Relaxed structures: amorphous Si62Ca29Ti9 oxide

A learned potential made each cell by melting and quenching, and DFT then relaxed it at 0 K.

A cell of the glass, with its volume free (Ca11O63Si23Ti3), relaxed in r2SCAN+rVV10:
100
Lattice="11.1093 0 0 0 11.1093 0 0 0 11.1093" pbc="T T T"
O 9.985 9.374 0.077
Ca 7.103 0.268 0.239
Ca 9.285 2.902 0.268
O 4.899 3.874 0.3
Ca 1.274 8.802 0.298
O 1.383 4.484 0.386
O 3.854 7.99 0.508
O 7.097 2.39 0.735
O 7.407 4.966 0.752
Si 0.514 5.736 0.847
O 8.37 7.443 0.943
Si 6.34 3.732 1.058
O 10.018 5.278 1.13
Si 4.795 9.245 1.064
O 11.016 2.344 1.447
Si 8.554 5.927 1.442
Si 9.026 8.909 1.365
O 3.871 10.554 1.402
O 7.989 10.023 1.739
O 1.962 0.984 2.115
O 1.186 6.556 2.132
O 10.152 8.522 2.505
O 5.377 8.83 2.53
O 1.838 9.425 2.55
O 5.92 3.703 2.624
Si 2.787 10.768 2.611
Si 0.601 1.701 2.7
O 3.629 5.126 2.776
O 8.358 5.782 3.046
O 10.799 0.561 3.424
Ti 0.518 8.406 3.511
Si 4.967 4.666 3.553
Ti 2.242 5.992 3.625
O 1.073 2.727 3.875
O 5.874 5.977 3.906
Si 6.118 9.043 3.948
O 7.422 8.089 3.998
O 3.489 11.087 4.019
Ca 5.224 1.635 4.114
Si 7.409 6.476 4.168
O 6.468 10.599 4.299
O 3.276 7.246 4.359
O 7.559 1.796 4.519
O 0.62 6.962 4.509
O 4.662 3.66 4.75
Si 10.575 10.939 4.839
O 0.305 9.568 4.926
O 2.109 4.812 5.045
Si 7.64 0.328 5.133
Si 0.88 3.759 5.104
O 9.02 10.622 5.055
O 10.546 4.401 5.191
O 5.181 8.619 5.238
Ca 8.431 3.676 5.443
O 7.987 6.007 5.574
Si 4.171 7.401 5.709
O 0.021 0.781 6.018
Ca 10.287 6.495 6.231
Ca 3.468 10.494 6.168
O 4.698 1.303 6.487
O 4.695 6.121 6.497
O 1.251 3.013 6.556
O 7.221 0.385 6.708
O 3.211 8.278 6.723
Ca 4.029 3.818 6.777
O 6.782 3.641 6.97
Si 0.18 1.919 7.125
O 9.823 2.596 7.366
Si 5.822 0.676 7.482
Ca 6.783 6.111 7.558
O 0.97 7.093 7.662
O 7.268 8.255 7.706
O 9.346 5.209 7.816
O 1.687 9.864 7.789
Si 2.045 8.238 7.855
O 5.276 10.359 8.04
O 0.917 1.26 8.408
Si 6.695 3.199 8.492
Si 9.554 3.8 8.509
O 6.138 1.688 8.752
O 10.469 10.256 8.779
Ti 6.443 9.098 8.93
Si 0.886 10.796 8.897
O 5.567 4.315 9.003
O 8.122 3.391 9.265
O 3.072 3.457 9.294
Ca 1.253 5.341 9.28
O 5.411 7.504 9.349
O 2.748 8.099 9.337
O 10.736 3.643 9.577
O 7.93 10.002 9.624
Si 4.236 4.295 10.002
Si 9.439 10.44 10.029
O 3.616 5.804 10.083
Si 4.008 7.378 10.099
O 1.481 10.807 10.36
O 9.307 0.817 10.578
Ca 1.403 2.313 10.765
O 0.493 6.824 10.765
O 5.732 9.635 10.957

A cell of the glass, with its volume free (Ca10O62Si22Ti4), relaxed in r2SCAN+rVV10:
98
Lattice="10.676 0 0 0 10.676 0 0 0 10.676" pbc="T T T"
O 6.433 4.927 0.101
O 1.46 10.063 0.054
O 5.989 0.129 0.207
O 8.178 9.473 0.433
Si 8.077 7.868 0.542
Si 3.302 7.801 0.722
O 4.24 6.499 0.851
Ca 8.603 4.406 0.963
O 3.628 1.343 1.062
O 10.193 2.656 1.232
O 1.788 7.271 1.171
Ti 3.254 3.188 1.287
O 6.737 7.427 1.313
Ca 9.468 0.582 1.371
O 9.383 7.287 1.358
O 7.49 2.485 1.625
O 3.793 9.033 1.621
O 0.429 5.029 1.653
Ti 5.587 5.716 1.679
O 4.654 4.082 1.842
Ca 2.041 10.418 2.242
Si 0.326 3.492 2.292
Si 1.374 6.182 2.324
Ca 5.984 9.521 2.278
O 1.86 2.99 2.466
O 10.516 9.42 2.481
Si 9.863 7.98 2.785
Si 7.088 1.721 2.944
O 7.786 0.259 3.015
O 7.731 5.08 3.001
O 2.57 5.503 3.125
O 5.491 1.463 3.289
O 5.266 6.193 3.448
O 0.377 6.974 3.374
O 10.009 3.766 3.602
O 0.48 1.015 3.67
O 8.697 8.097 3.877
Si 8.452 4.057 3.984
O 3.044 1.235 4.153
O 7.676 2.618 4.254
Si 4.489 1.963 4.517
O 4.276 3.575 4.485
Ti 3.904 5.406 4.502
Ca 9.509 10.24 4.515
Si 1.532 1.59 4.723
Ca 6.956 6.943 4.81
O 3.162 7.358 4.812
O 1.447 3.126 5.171
O 5.468 8.786 5.187
O 8.402 4.668 5.533
Ca 1.028 6.982 5.687
Si 3.991 8.404 5.662
O 5.086 1.447 5.912
O 0.43 9.113 5.906
O 3.053 9.77 5.863
O 2.591 5.271 5.953
O 5.267 5.663 6.042
O 1.271 0.91 6.191
O 8.044 10.408 6.217
Ca 7.168 1.914 6.446
Si 1.614 4.119 6.407
O 0.129 4.858 6.528
Si 1.568 10.038 6.526
Si 9.293 4.443 6.874
O 8.332 7.713 6.981
O 4.045 8.079 7.311
O 9.11 2.881 7.414
Si 8.234 9.334 7.384
Ca 5.075 10.38 7.366
Si 5.251 5.507 7.643
O 1.972 3.527 7.846
O 8.721 5.405 8.007
O 1.543 7.156 7.993
O 5.844 4.061 8.174
O 1.724 9.955 8.16
O 6.329 6.573 8.252
Si 7.898 6.769 8.277
O 3.866 5.792 8.442
Si 3.099 7.232 8.371
O 6.873 9.305 8.366
O 6.682 1.137 8.496
O 9.317 9.656 8.519
Si 9.2 2.623 9.094
Si 1.43 3.182 9.328
O 3.791 0.365 9.367
O 1.456 1.589 9.416
O 10.504 3.563 9.412
Si 2.131 0.145 9.49
Ca 0.321 8.41 9.513
Ti 7.521 10.657 9.552
O 9.1 1.164 9.739
O 7.887 3.379 9.651
Si 6.28 3.707 9.723
O 8.429 7.202 9.746
O 3.196 8.061 9.788
O 5.173 2.613 10.204
Si 4.733 1.079 10.547
O 2.36 3.828 10.475

A cell of the glass, with its volume free (Ca11O63Si23Ti3), relaxed in r2SCAN+rVV10:
100
Lattice="11.0327 0 0 0 11.0327 0 0 0 11.0327" pbc="T T T"
Si 4.647 3.21 0.01
O 5.889 10.903 0.234
Ca 9.34 7.405 0.315
Ca 5.326 6.095 0.437
O 8.05 9.285 0.616
Ca 1.659 11.007 0.636
O 5.845 3.849 0.833
O 3.551 2.39 0.924
Si 0.292 4.387 1.048
O 10.434 0.471 1.11
Si 6.558 9.678 1.093
O 1.236 8.312 1.248
O 5.582 8.415 1.151
O 10.256 3.176 1.366
Ca 7.911 3.634 1.353
O 10.676 5.76 1.695
O 1.733 4.203 1.798
Ca 3.523 8.065 1.989
O 3.208 10.376 2.049
Si 2.53 2.823 2.127
O 1.404 1.671 2.238
Ca 9.247 9.829 2.418
Ti 10.544 1.581 2.549
O 4.389 6.036 2.566
O 9.168 7.579 2.565
O 6.815 10.543 2.582
O 8.445 1.561 2.677
Si 9.9 6.281 3.082
O 6.038 2.266 3.219
Si 7.057 0.985 3.273
O 3.343 2.967 3.503
O 8.952 4.952 3.481
Si 3.573 10.504 3.576
O 10.574 0.112 3.796
O 4.397 9.043 3.817
O 4.47 0.68 4.13
O 10.536 2.884 4.078
Si 4.429 5.638 4.09
Si 4.721 2.488 4.222
O 10.869 6.555 4.38
O 5.182 4.258 4.57
O 2.332 10.293 4.61
Si 9.468 3.885 4.651
O 2.968 5.872 4.813
O 7.156 0.751 4.947
O 8.987 9.529 4.881
O 5.27 6.799 5.008
Si 4.987 8.391 5.168
O 8.121 3.161 5.295
Si 10.118 10.694 5.27
O 6.408 9.152 5.42
O 7.966 6.991 5.49
Si 7.913 8.552 5.669
O 4.641 2.206 5.893
Si 8.057 1.668 5.964
O 9.839 4.786 5.966
Si 10.727 6.142 5.954
O 9.465 0.905 6.109
Ca 6.795 5.185 6.188
O 0.234 10.091 6.198
Ti 2.048 9.811 6.331
Si 2.688 5.613 6.392
O 4.056 8.965 6.369
Ca 5.359 0.053 6.476
O 1.096 5.766 6.635
O 2.913 4.025 6.668
O 10.183 7.296 6.942
Si 4.134 3.114 7.17
O 8.145 8.98 7.254
O 7.347 1.798 7.409
O 1.679 8.373 7.488
O 2.598 11.028 7.524
O 3.472 6.341 7.569
O 5.462 3.802 7.735
Si 9.266 8.11 7.986
O 3.393 2.22 8.295
O 7.679 4.722 8.463
Ca 4.399 8.078 8.62
O 5.51 10.644 8.617
Ti 6.98 2.982 8.829
Si 0.788 8.551 8.783
O 10.302 9.097 8.774
Si 2.558 0.953 8.856
O 8.699 7.091 9.09
Ca 2.193 5.19 9.313
O 6.068 6.73 9.255
Si 7.484 6.018 9.462
O 1.161 1.212 9.551
O 0.737 7.162 9.752
O 1.688 9.344 9.912
Si 5.149 0.389 9.955
O 5.426 2.073 9.98
O 3.503 0.315 10.064
O 8.111 2.638 10.112
Ca 10.325 2.103 10.316
O 3.94 4.4 10.266
O 0.437 4.345 10.492
O 3.216 7.26 10.708
Si 1.767 7.933 10.852
O 7.794 5.711 11.026

A cell of the glass, with its volume free (Ca11O63Si23Ti3), relaxed in r2SCAN+rVV10:
100
Lattice="11.0784 0 0 0 11.0784 0 0 0 11.0784" pbc="T T T"
O 3.003 8.085 0.111
Si 3.947 6.772 0.227
O 0.466 0.874 0.442
O 7.612 5.568 0.765
Si 5.7 10.619 0.843
O 6.927 9.564 0.863
Si 5.496 2.679 1.101
O 9.558 7.295 1.136
O 5.941 1.116 1.231
Si 0.024 7.793 1.236
O 2.783 0.382 1.286
O 3.997 2.793 1.837
O 1.117 6.697 1.768
O 3.825 6.551 1.915
Ca 8.896 9.901 1.905
O 6.382 3.681 2.049
Ca 6.017 7.861 2.102
Si 7.647 4.71 2.196
O 4.873 9.975 2.2
Si 2.986 1.574 2.346
Ca 10.358 2.158 2.292
O 11.048 9.016 2.275
O 9.04 4.022 2.504
Si 2.444 7.041 2.665
O 8.758 0.792 3.028
O 1.717 2.312 2.97
O 2.492 8.596 3.102
O 7.784 8.385 3.309
O 7.33 5.809 3.388
O 3.781 0.896 3.588
Si 4.874 10.778 3.633
O 0.242 0.068 3.652
O 6.325 0.297 3.782
Ti 1.009 9.431 3.879
O 2.32 6.074 3.987
Ca 3.515 3.979 4.089
Si 7.809 0.68 4.274
Si 7.671 7.203 4.369
O 10.751 2.655 4.565
Ca 9.568 4.773 4.604
Ti 0.834 1.367 4.791
O 0.567 7.92 4.849
O 4.525 9.955 4.978
O 7.529 2.083 5.12
O 6.259 7.347 5.207
O 1.991 10.416 5.225
Si 1.344 6.55 5.287
O 8.863 6.841 5.356
O 8.185 10.603 5.378
O 2.296 2.637 5.629
O 4.723 5.076 5.611
O 4.921 2.385 5.693
O 0.426 5.328 5.668
Si 3.362 10.323 6.067
Si 6.401 2.033 6.279
O 2.418 6.876 6.442
O 0.196 1 6.548
Ti 5.582 6.237 6.492
Si 3.528 2.231 6.592
O 9.098 4.089 6.652
Ca 0.16 3.378 6.826
O 3.528 0.624 6.933
O 6.348 0.55 6.998
Si 7.727 10.682 6.953
O 3.452 9.212 7.207
Ca 9.264 7.83 7.429
O 6.754 3.016 7.508
O 10.572 9.59 7.509
Si 10.457 0.085 7.644
O 8.862 0.55 7.636
O 6.96 5.534 7.61
Si 3.121 7.699 7.619
Si 7.896 4.179 7.653
O 7.505 9.278 7.677
O 4.547 6.977 7.918
O 3.632 3.035 7.954
O 2.058 7.793 8.829
O 0.158 3.829 9.006
O 10.914 0.776 9.063
Ca 4.738 1.339 9.234
O 8.437 4.064 9.193
Ca 2.391 3.816 9.648
O 8.314 7.091 9.791
Ca 6.701 8.828 9.773
Si 9.919 3.863 9.912
Ca 6.011 5.2 9.906
O 1.988 10.223 10.106
O 2.678 1.699 10.152
Si 1.855 8.631 10.192
O 5.116 10.539 10.428
Si 10.214 0.908 10.515
O 3.622 5.453 10.495
O 5.473 3.107 10.641
O 9.772 2.502 10.812
O 0.412 8.225 10.801
O 10.02 5.19 10.851
Si 1.968 0.529 10.951
O 5.481 7.188 11.03
O 9.144 10.956 10.997
Si 8.88 6.332 11.073

A cell of the glass, with its volume free (Ca10O64Si23Ti4), relaxed in r2SCAN+rVV10:
101
Lattice="11.2079 0 0 0 11.2079 0 0 0 11.2079" pbc="T T T"
O 7.809 5.6 0.105
O 8.741 0.707 0.341
O 3.231 5.853 0.452
O 4.88 8.441 0.627
O 10.944 2.189 0.824
Ca 3.803 1.519 1.033
O 8.514 3.209 1.14
O 1.868 3.502 1.076
Si 9.425 1.816 1.278
Si 2.24 5.094 1.453
Ca 2.62 7.859 1.472
Ti 8.405 8.971 1.494
O 1.012 6.118 1.679
Si 5.608 8.484 2.086
O 8.708 7.31 2.225
O 6.798 9.577 2.176
O 9.793 9.717 2.233
O 2.251 0.522 2.595
O 6.167 7.063 2.595
Ca 10.96 7.546 2.747
O 9.487 1.499 2.849
O 3.02 4.942 2.896
O 1.396 9.102 2.891
O 4.301 8.754 3.021
Ca 0.691 2.034 3.206
O 5.499 2.116 3.162
Si 7.604 6.618 3.251
Ca 7.619 3.006 3.497
O 7.745 5.095 3.471
Si 1.816 10.505 3.557
Ca 9.42 10.829 4.22
O 1.063 3.902 4.392
Si 2.601 4.379 4.36
O 10.304 6.276 4.445
O 0.532 11.112 4.481
Si 4.927 2.431 4.619
O 3.438 3.021 4.616
O 7.943 7.552 4.635
Si 4.256 9.241 4.583
O 2.984 10.188 4.681
O 5.689 9.98 4.804
O 9.144 2.982 5.25
Si 9.358 7.189 5.332
O 5.883 3.576 5.352
O 2.991 5.493 5.473
O 7.629 0.609 5.62
O 4.102 7.965 5.584
O 10.239 8.596 5.588
O 5.015 1.165 5.666
Ca 10.704 4.533 5.77
Si 6.127 11.199 5.824
O 2.057 1.131 5.963
O 1.505 7.476 6.059
O 10.263 0.651 6.235
Si 0.663 0.272 6.266
Si 3.032 6.885 6.301
Ti 9.005 1.943 6.606
O 6.467 5.923 6.561
Si 0.369 8.49 6.588
Si 6.178 4.408 6.731
O 9.281 6.452 6.791
O 0.945 9.944 6.791
O 5.979 10.422 7.24
O 7.39 3.385 7.408
Si 2.502 1.211 7.548
Ca 5.708 7.784 7.514
O 10.269 3.036 7.628
O 3.574 6.758 7.784
O 3.075 2.674 7.884
O 0.955 0.862 7.985
O 5.087 4.194 7.979
O 11.049 7.938 8.028
O 3.498 0.147 8.237
Si 10.086 6.654 8.201
O 11.041 5.338 8.329
O 8.309 1.44 8.591
O 5.608 1.784 8.692
Si 7.1 2.507 8.764
Si 4.364 2.965 8.804
Ti 5.274 10.849 8.921
Si 10.695 3.853 8.95
O 4.679 9.107 9.255
O 9.051 6.748 9.371
O 6.349 6.818 9.489
O 10.08 10.349 9.536
O 6.967 10.565 9.631
Ca 1.155 10.596 9.719
O 0.755 3.356 9.802
Ca 4.324 5.757 9.776
Ti 8.636 11.196 9.843
O 9.515 3.99 10.035
O 7.071 3.317 10.15
O 4.101 3.35 10.302
Si 7.712 6.91 10.29
Si 4.12 9.454 10.756
O 1.914 1.223 10.906
O 2.553 9.192 10.905
O 4.579 11.009 10.881
Si 8.231 4.088 11.001
O 8.014 8.322 11.031
Si 1.098 2.548 11.165

A cell of the glass, with its volume free (Ca11O63Si23Ti3), relaxed in r2SCAN+rVV10:
100
Lattice="11.083 0 0 0 11.083 0 0 0 11.083" pbc="T T T"
O 4.695 2.079 0.109
O 2.831 4.445 0.087
Ti 7.55 10.085 0.127
O 2.018 1.977 0.188
O 8.791 3.41 0.419
O 8.008 5.927 0.429
Si 2.655 6.047 0.394
Si 3.409 1.227 0.609
O 10.453 1.354 0.731
O 10.637 6.283 0.802
O 4.219 6.429 0.78
Si 7.482 7.415 0.795
O 8.521 8.631 1.141
Si 7.868 4.485 1.208
O 4.467 8.973 1.234
O 6.346 4.036 1.285
Ca 10.72 8.475 1.6
O 1.934 6.176 1.844
Si 4.835 7.512 1.845
O 0.928 10.411 1.826
Si 11.017 0.563 2.013
O 6.412 7.232 2.006
O 6.971 10.675 1.971
Si 0.306 5.775 2.104
O 3.595 0.991 2.193
O 0.293 4.149 2.3
Ca 5.435 2.308 2.366
O 8.405 4.589 2.75
O 9.704 11.013 2.787
O 0.764 1.614 3.016
Ti 7.969 0.265 3.212
O 0.038 6.737 3.349
O 7.492 2.09 3.359
O 4.245 7.364 3.356
Si 0.201 3.085 3.502
Ca 2.316 10.934 3.582
Si 8.364 3.407 3.848
O 9.789 2.683 3.922
Ca 2.11 6.779 4.36
O 5.266 2.817 4.59
O 5.737 5.561 4.565
O 2.165 9.01 4.712
O 0.805 3.744 4.819
O 3.324 4.654 4.794
Si 5.139 7.085 4.767
O 6.335 8.178 4.773
O 7.328 10.665 4.793
Si 4.894 4.272 5.132
O 8.012 4.03 5.293
Si 7.072 9.301 5.687
O 0.003 8.217 5.888
Ti 2.089 4.034 6.043
O 4.143 7.164 5.995
O 0.874 10.79 6.022
O 8.514 8.657 6.068
Si 1.329 9.182 6.068
Ca 6.018 1.156 6.246
O 9.488 6.15 6.217
O 2.631 2.338 6.523
Si 8.515 4.907 6.57
Si 9.718 7.716 6.552
O 5.01 4.214 6.769
O 1.712 5.417 7.019
O 6.245 9.789 6.953
O 10.495 1.636 7.07
O 7.225 5.58 7.302
Si 0.4 0.42 7.41
O 7.77 1.653 7.512
O 1.974 8.807 7.48
O 9.288 3.902 7.573
Si 9.196 2.282 7.865
O 4.492 1.12 7.978
Si 3.037 1.769 7.987
Si 5.907 4.849 7.982
Ca 3.106 6.903 8.026
O 9.782 7.863 8.209
O 1.752 0.727 8.316
O 10.74 10.362 8.303
Ca 6.028 8.195 8.555
O 5.109 6.015 8.771
O 2.902 3.005 9.049
O 6.299 3.696 9.016
Si 9.962 9.221 9.178
O 9.592 2.032 9.412
Ca 6.209 1.503 9.477
Ca 1.85 9.629 9.549
O 4.054 8.758 9.591
O 8.537 9.802 9.641
Ca 10.947 6.005 9.734
O 0.526 3.943 9.981
O 2.032 6.791 10.215
Si 1.912 3.323 10.339
O 10.941 8.785 10.359
O 5.871 10.487 10.511
Ca 5.036 4.413 10.679
O 6.715 8.153 10.673
Si 4.49 9.668 10.829
O 3.329 10.84 10.916
Si 9.214 1.95 10.959
O 7.965 0.907 11.079
